Relaxed surfaces of Ac3CsS2Sb2 (R-3m)

Miller indices refer to the conventional cell with roughly a = 4.6 Å, c = 47.6 Å. A slab's termination, or an adsorbate's site, needn't be the most stable one. Unless it was free, the lattice is the bulk crystal's, which may come from another functional.

A (0001) slab (6 Ac, 2 Cs, 4 S and 4 Sb atoms), relaxed in r2SCAN+rVV10:
16
Lattice="4.6449 0 0 0 8.0452 0 0 0 32.1829" pbc="T T F"
Cs 0 7.977 8.521
S 2.322 1.278 10.56
S 0 5.424 10.652
Ac 0 2.722 11.992
Ac 2.322 6.677 12.102
Sb 0 0.028 14.086
Sb 2.322 3.997 14.077
Ac 2.322 1.341 16.091
Ac 0 5.363 16.091
Sb 0 2.654 18.097
Sb 2.322 6.729 18.106
Ac 2.322 4.05 20.081
Ac 0 8.005 20.191
S 0 5.303 21.531
S 2.322 1.404 21.623
Cs 0 2.75 23.662

A (0001) slab (3 Ac, 1 Cs, 2 S and 2 Sb atoms), relaxed in r2SCAN+rVV10 with the first 3 atoms held:
8
Lattice="4.6449 0 0 -2.3224 4.0226 0 0 0 29.7684" pbc="T T F"
Ac 0 2.682 12.05
Sb 0 0 14.082
Ac 2.322 1.341 16.091
Cs 0 0 8.303
S 2.322 1.341 10.431
Sb 0 2.682 17.998
Ac 0 0 20.265
S 2.322 1.341 21.322

A (01-18) slab (12 Ac, 4 Cs, 8 S and 8 Sb atoms), relaxed in r2SCAN+rVV10:
32
Lattice="4.6449 0 0 0 19.0997 0 0 0 26.858" pbc="T T F"
Sb 0 0.135 8.294
Sb 0 14.401 8.292
Cs 2.322 7.193 8.408
Ac 2.322 16.867 8.385
S 0 4.418 8.468
Ac 2.322 2.592 8.582
Ac 2.322 11.994 8.614
S 0 10.052 8.825
S 2.322 2.24 11.493
Ac 0 0.304 11.694
Ac 0 14.575 11.676
Sb 2.322 16.97 11.681
Ac 0 9.682 11.806
Sb 2.322 12.148 11.841
Cs 0 5.009 11.855
S 2.322 7.771 12.11
S 0 0.033 14.749
Cs 2.322 2.794 15.003
Sb 0 14.756 15.017
Ac 2.322 17.222 15.052
Ac 2.322 7.5 15.164
Sb 0 9.934 15.177
Ac 2.322 12.328 15.182
S 0 5.564 15.365
S 2.322 16.851 18.033
Ac 0 14.91 18.244
Ac 0 5.211 18.276
S 2.322 3.386 18.39
Cs 0 0.611 18.45
Ac 0 10.037 18.473
Sb 2.322 7.669 18.564
Sb 2.322 12.502 18.566

A (0 1 -1 11) slab (24 Ac, 8 Cs, 16 S and 16 Sb atoms), relaxed in r2SCAN+rVV10:
64
Lattice="9.2898 0 0 2.3224 21.6167 0 0 0 28.1429" pbc="T T F"
Cs 9.288 17.699 8.198
S 2.258 20.106 9.001
S 7.031 20.107 9.008
Ac 2.323 0.338 9.07
Ac 6.968 0.453 9.12
Sb 4.619 2.821 9.147
Sb 9.316 2.821 9.171
Ac 2.324 5.221 9.657
Ac 6.966 5.209 9.654
Sb 9.285 7.565 9.898
Sb 4.65 7.557 9.951
Ac 2.321 9.921 10.567
Ac 6.969 9.925 10.57
S 4.644 11.745 10.638
S 9.291 11.766 10.629
Cs 2.375 14.447 11.134
Cs 6.915 14.448 11.133
S 9.289 17.206 11.771
Ac 2.344 19.168 11.847
S 4.646 17.212 11.926
Ac 6.947 19.17 11.851
Sb 4.643 21.609 12.281
Sb 9.293 21.608 12.316
Ac 4.644 2.423 12.523
Ac 9.291 2.425 12.533
Sb 2.33 4.794 12.928
Sb 6.96 4.792 12.922
Ac 4.645 7.202 13.342
Ac 9.289 7.194 13.305
S 2.324 9.147 13.412
S 6.965 9.148 13.415
Cs 4.644 11.834 14.079
Cs 9.291 11.845 14.064
S 2.32 14.533 14.731
S 6.969 14.532 14.728
Ac 4.645 16.486 14.838
Ac 9.289 16.478 14.801
Sb 2.315 18.885 15.215
Sb 6.974 18.887 15.221
Ac 4.643 21.254 15.61
Ac 9.291 21.257 15.62
Sb 4.642 2.072 15.827
Sb 9.292 2.07 15.862
S 9.288 6.468 16.217
Ac 2.301 4.512 16.296
Ac 6.988 4.51 16.292
S 4.646 6.474 16.371
Cs 2.27 9.233 17.009
Cs 7.02 9.232 17.01
S 4.643 11.913 17.514
S 9.291 11.935 17.505
Ac 2.324 13.758 17.576
Ac 6.966 13.755 17.573
Sb 4.649 16.115 18.245
Sb 9.285 16.123 18.192
Ac 2.321 18.458 18.486
Ac 6.969 18.47 18.489
Ac 4.644 1.61 19.023
Sb 4.619 20.858 18.972
Sb 9.316 20.859 18.996
Ac 9.29 1.725 19.073
S 2.387 3.573 19.141
S 6.903 3.573 19.135
Cs 4.647 5.98 19.945
